Relaxed structures from a DFT study of a free-standing (001) film of 4 cation layers cut from monoclinic (P21/c) ZrO2; bare

They can include metastable forms, forms that only their symmetry keeps from distorting, and reference structures, such as a clean host or a free molecule. Many lattices were held, and may come from another functional. Learned potentials proposed many of the starting structures, and made any amorphous part.

A film (16 O and 8 Zr atoms), relaxed in r2SCAN+rVV10:
24
Lattice="5.1297 0 0 0 5.2336 0 0 0 24" pbc="T T F"
O 4.121 1.492 7.009
O 1.366 4.16 7.243
Zr 2.878 0.226 7.906
Zr 0.173 2.802 8.09
O 1.6 1.501 8.693
O 3.749 3.924 8.997
O 4.002 1.237 9.621
O 0.985 3.652 9.972
Zr 2.541 2.391 10.513
Zr 4.865 4.994 10.818
O 1.278 1.05 11.351
O 3.327 3.9 11.741
O 3.662 1.332 12.259
O 0.582 4.181 12.65
Zr 2.125 0.238 13.182
Zr 4.448 2.841 13.487
O 0.873 1.579 14.028
O 2.986 3.994 14.378
O 3.239 1.306 15.003
O 0.258 3.728 15.308
Zr 1.684 2.426 15.91
Zr 4.108 5.003 16.094
O 0.491 1.068 16.757
O 2.866 3.736 16.991
